Relaxed structures: I4/mmm TiGa3(001) on P63/mmc PtSn(10-10)

6 cells of TiGa3(001) on 4 of PtSn(10-10), with [110] along [0001]; the film is strained by +3.8% and +3.0% in the plane and −2.0% along its normal. The learned potential PET-MAD placed the film on the substrate, for up to three pairs of terminations. DFT then relaxed up to 6 Å on each side of the interface, with the rest of the substrate held and the rest of the film rigid, and the same atoms of each slab alone.

The interface (54 Ga, 32 Pt, 32 Sn and 18 Ti atoms), relaxed in r2SCAN+rVV10:
136
Lattice="0 5.4663 0 -16.5122 0 0 0 0 38.4" pbc="T T F"
Sn -12.386 1.37 6.638
Sn -8.258 1.37 6.638
Sn -4.129 1.37 6.638
Sn -0.001 1.37 6.638
Pt -14.452 2.757 7.695
Pt -10.324 2.757 7.695
Pt -6.196 2.757 7.695
Pt -2.068 2.757 7.695
Pt -14.452 5.452 7.698
Pt -10.324 5.452 7.698
Pt -6.196 5.452 7.698
Pt -2.068 5.452 7.698
Sn -12.385 4.101 8.832
Sn -8.257 4.101 8.832
Sn -4.129 4.101 8.832
Sn -0.001 4.101 8.832
Sn -14.446 1.369 10.03
Sn -10.318 1.369 10.03
Sn -6.19 1.369 10.03
Sn -2.062 1.369 10.03
Pt -12.385 2.734 11.211
Pt -8.257 2.734 11.211
Pt -4.129 2.734 11.211
Pt -0.001 2.734 11.211
Pt -12.386 5.465 11.209
Pt -8.258 5.465 11.209
Pt -4.13 5.465 11.209
Pt -0.002 5.465 11.209
Sn -14.448 4.1 12.385
Sn -10.32 4.1 12.385
Sn -6.192 4.1 12.385
Sn -2.064 4.1 12.385
Sn -12.384 1.367 13.576
Sn -8.256 1.367 13.576
Sn -4.128 1.367 13.576
Sn 0 1.367 13.576
Pt -2.064 0.002 14.738
Pt -14.485 2.74 14.742
Pt -10.32 2.727 14.731
Pt -6.155 2.74 14.742
Pt -2.064 2.733 14.792
Pt -14.453 5.463 14.791
Pt -10.32 5.461 14.77
Pt -6.187 5.463 14.791
Sn -12.388 4.018 15.939
Sn -8.252 4.019 15.938
Sn -4.093 4.115 16.047
Sn -0.035 4.115 16.047
Sn -10.321 1.44 17.127
Sn -2.064 1.376 17.124
Sn -14.48 1.451 17.105
Sn -6.159 1.451 17.105
Pt -12.479 0.115 18.152
Pt -8.161 0.116 18.151
Pt -16.438 2.489 18.494
Pt -4.202 2.491 18.491
Pt -12.288 2.757 18.509
Pt -8.352 2.759 18.502
Pt -3.728 5.282 18.537
Pt -0.4 5.281 18.535
Sn -14.499 4.242 19.026
Sn -6.142 4.243 19.026
Sn -10.319 4.481 19.103
Sn -2.064 3.555 19.637
Ga -15.836 0.857 20.696
Ga -4.805 0.857 20.696
Ti -12.994 0.507 20.974
Ti -7.648 0.505 20.974
Ti -2.065 0.755 21.035
Ga -13.025 3.171 21.127
Ga -7.617 3.17 21.125
Ti -15.91 3.492 21.226
Ti -4.732 3.491 21.226
Ti -10.321 3.091 21.339
Ga -10.321 0.434 21.464
Ga -2.065 3.435 22.195
Ga -14.392 2.029 23.243
Ga -6.25 2.029 23.243
Ga -14.381 4.765 23.208
Ga -6.261 4.764 23.208
Ga -3.663 1.944 23.311
Ga -0.466 1.943 23.31
Ga -11.715 4.617 23.337
Ga -8.927 4.617 23.336
Ga -3.636 4.918 23.334
Ga -0.494 4.917 23.335
Ga -11.699 1.933 23.373
Ga -8.942 1.933 23.373
Ga -13.084 0.62 25.427
Ti -10.321 0.611 25.45
Ga -7.558 0.621 25.427
Ti -15.814 0.667 25.414
Ti -4.828 0.667 25.414
Ga -2.065 0.662 25.43
Ga -15.81 3.402 25.428
Ti -13.069 3.357 25.422
Ti -7.572 3.357 25.422
Ga -4.832 3.402 25.428
Ti -2.065 3.397 25.383
Ga -10.321 3.349 25.495
Ga -14.447 2.003 27.572
Ga -11.695 2 27.574
Ga -8.943 2.003 27.572
Ga -6.191 2 27.574
Ga -3.439 2.003 27.572
Ga -0.687 2 27.574
Ga -14.447 4.734 27.574
Ga -11.695 4.736 27.572
Ga -8.943 4.734 27.574
Ga -6.191 4.736 27.572
Ga -3.439 4.734 27.574
Ga -0.687 4.736 27.572
Ti -13.075 0.631 29.643
Ti -7.571 0.631 29.643
Ti -2.067 0.631 29.643
Ti -15.828 3.364 29.643
Ti -10.323 3.364 29.643
Ti -4.819 3.364 29.643
Ga -15.825 0.633 29.701
Ga -10.321 0.633 29.701
Ga -4.817 0.633 29.701
Ga -13.073 3.366 29.701
Ga -7.569 3.366 29.701
Ga -2.065 3.366 29.701
Ga -14.449 2.007 31.797
Ga -11.695 2.003 31.797
Ga -8.945 2.007 31.797
Ga -6.191 2.003 31.797
Ga -3.441 2.007 31.797
Ga -0.686 2.003 31.797
Ga -14.447 4.736 31.797
Ga -11.697 4.741 31.797
Ga -8.943 4.736 31.797
Ga -6.193 4.741 31.797
Ga -3.438 4.736 31.797
Ga -0.689 4.741 31.797

The strained slab of I4/mmm TiGa3(001) alone (54 Ga and 18 Ti atoms), relaxed in r2SCAN+rVV10:
72
Lattice="0 5.4663 0 -16.5122 0 0 0 0 25.6" pbc="T T F"
Ga -13.072 3.355 7.434
Ga -7.568 3.354 7.434
Ga -2.064 3.354 7.434
Ga -15.824 0.623 7.454
Ga -10.32 0.623 7.455
Ga -4.816 0.623 7.454
Ti -13.073 0.622 7.745
Ti -7.569 0.622 7.745
Ti -2.065 0.622 7.745
Ti -15.824 3.357 7.744
Ti -10.32 3.357 7.744
Ti -4.816 3.357 7.744
Ga -14.446 1.994 9.754
Ga -11.699 1.993 9.755
Ga -8.941 1.994 9.755
Ga -6.194 1.993 9.755
Ga -3.437 1.995 9.754
Ga -0.69 1.993 9.754
Ga -14.445 4.722 9.754
Ga -11.699 4.723 9.755
Ga -8.941 4.722 9.755
Ga -6.195 4.723 9.755
Ga -3.438 4.723 9.755
Ga -0.691 4.723 9.755
Ga -13.074 0.624 11.853
Ga -7.57 0.625 11.854
Ga -2.066 0.624 11.853
Ga -15.826 3.358 11.852
Ga -10.322 3.358 11.852
Ga -4.818 3.358 11.852
Ti -15.826 0.625 11.959
Ti -10.322 0.625 11.959
Ti -4.818 0.625 11.959
Ti -13.074 3.357 11.958
Ti -7.57 3.357 11.958
Ti -2.066 3.357 11.958
Ga -14.448 1.994 14.076
Ga -11.696 1.991 14.078
Ga -8.944 1.994 14.076
Ga -6.192 1.991 14.078
Ga -3.439 1.994 14.076
Ga -0.688 1.991 14.078
Ga -14.448 4.724 14.078
Ga -11.696 4.727 14.076
Ga -8.944 4.724 14.078
Ga -6.192 4.727 14.076
Ga -3.44 4.724 14.078
Ga -0.687 4.727 14.076
Ti -13.076 0.622 16.147
Ti -7.572 0.622 16.147
Ti -2.068 0.622 16.147
Ti -15.828 3.355 16.147
Ti -10.324 3.355 16.147
Ti -4.82 3.355 16.147
Ga -15.826 0.624 16.205
Ga -10.322 0.624 16.205
Ga -4.818 0.624 16.205
Ga -13.074 3.357 16.205
Ga -7.57 3.357 16.205
Ga -2.066 3.357 16.205
Ga -14.45 1.998 18.301
Ga -11.695 1.993 18.302
Ga -8.946 1.998 18.301
Ga -6.191 1.993 18.302
Ga -3.442 1.998 18.301
Ga -0.687 1.993 18.302
Ga -14.447 4.726 18.302
Ga -11.698 4.731 18.301
Ga -8.943 4.726 18.302
Ga -6.194 4.731 18.301
Ga -3.439 4.726 18.302
Ga -0.69 4.731 18.301

The interface (54 Ga, 32 Pt, 32 Sn and 18 Ti atoms), relaxed in r2SCAN+rVV10:
136
Lattice="0 5.4663 0 -16.5122 0 0 0 0 38.4" pbc="T T F"
Sn -12.386 1.37 6.522
Sn -8.258 1.37 6.522
Sn -4.129 1.37 6.522
Sn -0.001 1.37 6.522
Pt -14.452 2.757 7.579
Pt -10.324 2.757 7.579
Pt -6.196 2.757 7.579
Pt -2.068 2.757 7.579
Pt -14.452 5.452 7.582
Pt -10.324 5.452 7.582
Pt -6.196 5.452 7.582
Pt -2.068 5.452 7.582
Sn -12.385 4.101 8.716
Sn -8.257 4.101 8.716
Sn -4.129 4.101 8.716
Sn -0.001 4.101 8.716
Sn -14.446 1.369 9.914
Sn -10.318 1.369 9.914
Sn -6.19 1.369 9.914
Sn -2.062 1.369 9.914
Pt -12.385 2.734 11.095
Pt -8.257 2.734 11.095
Pt -4.129 2.734 11.095
Pt -0.001 2.734 11.095
Pt -12.386 5.465 11.093
Pt -8.258 5.465 11.093
Pt -4.13 5.465 11.093
Pt -0.002 5.465 11.093
Sn -14.448 4.1 12.269
Sn -10.32 4.1 12.269
Sn -6.192 4.1 12.269
Sn -2.064 4.1 12.269
Sn -12.384 1.367 13.46
Sn -8.256 1.367 13.46
Sn -4.128 1.367 13.46
Sn 0 1.367 13.46
Pt -6.239 0.001 14.629
Pt -2.019 0.001 14.629
Pt -6.238 2.732 14.63
Pt -2.019 2.732 14.629
Pt -14.461 0.005 14.661
Pt -10.308 0.005 14.661
Pt -14.461 2.728 14.662
Pt -10.308 2.728 14.662
Sn -4.129 4.101 15.611
Sn -12.385 4.1 15.799
Sn -16.497 4.099 15.916
Sn -8.274 4.099 15.917
Sn -6.318 1.366 17
Sn -1.946 1.366 16.999
Sn -14.518 1.366 17.074
Sn -10.258 1.366 17.073
Pt -4.132 0.04 17.843
Pt -4.132 2.693 17.841
Pt -12.387 0.032 18.104
Pt -12.387 2.702 18.103
Pt -8.24 0.017 18.358
Pt -0.025 0.017 18.357
Pt -8.241 2.716 18.359
Pt -0.024 2.716 18.358
Sn -6.028 4.099 19.07
Sn -2.236 4.098 19.073
Sn -14.407 4.1 19.165
Sn -10.37 4.1 19.168
Ga -8.268 0.057 21.057
Ga -0.016 0.057 21.056
Ga -8.268 2.681 21.059
Ga -0.016 2.681 21.058
Ga -5.511 0.048 21.313
Ga -2.778 0.049 21.311
Ga -5.511 2.691 21.315
Ga -2.777 2.69 21.313
Ga -13.687 0.061 21.357
Ga -11.113 0.062 21.354
Ga -13.687 2.676 21.358
Ga -11.113 2.676 21.355
Ti -15.164 1.369 23.232
Ti -9.635 1.369 23.232
Ga -15.146 4.102 23.208
Ga -9.654 4.102 23.206
Ga -6.92 1.369 23.348
Ti -4.144 1.369 23.261
Ga -1.367 1.369 23.343
Ti -6.947 4.103 23.253
Ga -4.143 4.102 23.298
Ti -1.341 4.102 23.252
Ti -12.399 4.102 23.36
Ga -12.4 1.369 23.581
Ga -8.276 2.746 25.401
Ga -5.524 2.748 25.413
Ga -2.764 2.747 25.413
Ga -0.013 2.746 25.4
Ga -13.818 2.759 25.437
Ga -10.983 2.759 25.437
Ga -13.818 5.446 25.438
Ga -10.983 5.446 25.437
Ga -8.277 5.459 25.401
Ga -5.524 5.457 25.414
Ga -2.764 5.458 25.413
Ga -0.013 5.459 25.4
Ti -12.402 1.37 27.529
Ti -6.897 1.37 27.529
Ti -1.393 1.37 27.529
Ti -15.154 4.103 27.529
Ti -9.65 4.103 27.529
Ti -4.145 4.103 27.529
Ga -15.153 1.371 27.599
Ga -9.649 1.371 27.599
Ga -4.145 1.371 27.599
Ga -12.401 4.104 27.599
Ga -6.897 4.104 27.599
Ga -1.393 4.104 27.599
Ga -13.771 0.005 29.734
Ga -8.266 0.005 29.734
Ga -2.762 0.005 29.734
Ga -13.769 2.732 29.735
Ga -11.018 2.738 29.734
Ga -8.265 2.732 29.735
Ga -5.514 2.738 29.734
Ga -2.761 2.732 29.735
Ga -0.01 2.738 29.734
Ga -11.017 5.465 29.735
Ga -5.513 5.465 29.735
Ga -0.009 5.465 29.735
Ti -15.146 1.363 31.764
Ti -9.642 1.363 31.764
Ti -4.138 1.363 31.764
Ti -12.394 4.096 31.764
Ti -6.89 4.096 31.764
Ti -1.386 4.096 31.764
Ga -12.397 1.359 31.94
Ga -6.893 1.359 31.94
Ga -1.389 1.359 31.94
Ga -15.149 4.092 31.94
Ga -9.645 4.092 31.94
Ga -4.141 4.092 31.94

The strained slab of I4/mmm TiGa3(001) alone (54 Ga and 18 Ti atoms), relaxed in r2SCAN+rVV10:
72
Lattice="0 5.4663 0 -16.5122 0 0 0 0 24" pbc="T T F"
Ga -13.781 0.01 6.675
Ga -11.03 0.009 6.675
Ga -8.278 0.01 6.675
Ga -5.525 0.009 6.675
Ga -2.773 0.01 6.675
Ga -0.021 0.009 6.675
Ga -13.781 2.743 6.676
Ga -11.029 2.743 6.675
Ga -8.277 2.743 6.675
Ga -5.525 2.743 6.675
Ga -2.773 2.743 6.675
Ga -0.021 2.743 6.675
Ti -15.158 1.376 8.706
Ti -9.654 1.376 8.705
Ti -4.15 1.376 8.705
Ti -12.406 4.109 8.705
Ti -6.902 4.109 8.705
Ti -1.398 4.109 8.705
Ga -12.406 1.376 8.799
Ga -6.902 1.376 8.799
Ga -1.398 1.376 8.798
Ga -15.158 4.109 8.799
Ga -9.654 4.109 8.799
Ga -4.15 4.109 8.798
Ga -13.782 0.009 10.837
Ga -11.03 0.009 10.837
Ga -8.278 0.009 10.837
Ga -5.526 0.009 10.837
Ga -2.774 0.009 10.837
Ga -0.022 0.009 10.837
Ga -13.782 2.742 10.837
Ga -11.03 2.742 10.837
Ga -8.278 2.742 10.837
Ga -5.526 2.742 10.837
Ga -2.774 2.742 10.837
Ga -0.022 2.742 10.837
Ga -15.16 1.378 13.028
Ti -12.408 1.376 12.959
Ga -9.656 1.378 13.028
Ti -6.904 1.376 12.959
Ga -4.152 1.378 13.028
Ti -1.4 1.376 12.959
Ti -15.16 4.109 12.959
Ga -12.408 4.111 13.028
Ti -9.656 4.109 12.959
Ga -6.904 4.111 13.028
Ti -4.152 4.109 12.959
Ga -1.4 4.111 13.028
Ga -13.777 0.012 15.164
Ga -11.023 0.006 15.164
Ga -8.273 0.012 15.164
Ga -5.519 0.006 15.164
Ga -2.769 0.012 15.164
Ga -0.015 0.006 15.164
Ga -13.775 2.739 15.164
Ga -11.025 2.745 15.164
Ga -8.271 2.739 15.164
Ga -5.521 2.745 15.164
Ga -2.767 2.739 15.164
Ga -0.017 2.745 15.164
Ti -15.152 1.37 17.193
Ti -9.648 1.37 17.193
Ti -4.144 1.37 17.193
Ti -12.4 4.103 17.193
Ti -6.896 4.103 17.193
Ti -1.392 4.103 17.193
Ga -12.403 1.365 17.369
Ga -6.899 1.365 17.369
Ga -1.395 1.365 17.369
Ga -15.155 4.098 17.369
Ga -9.651 4.098 17.369
Ga -4.147 4.098 17.369
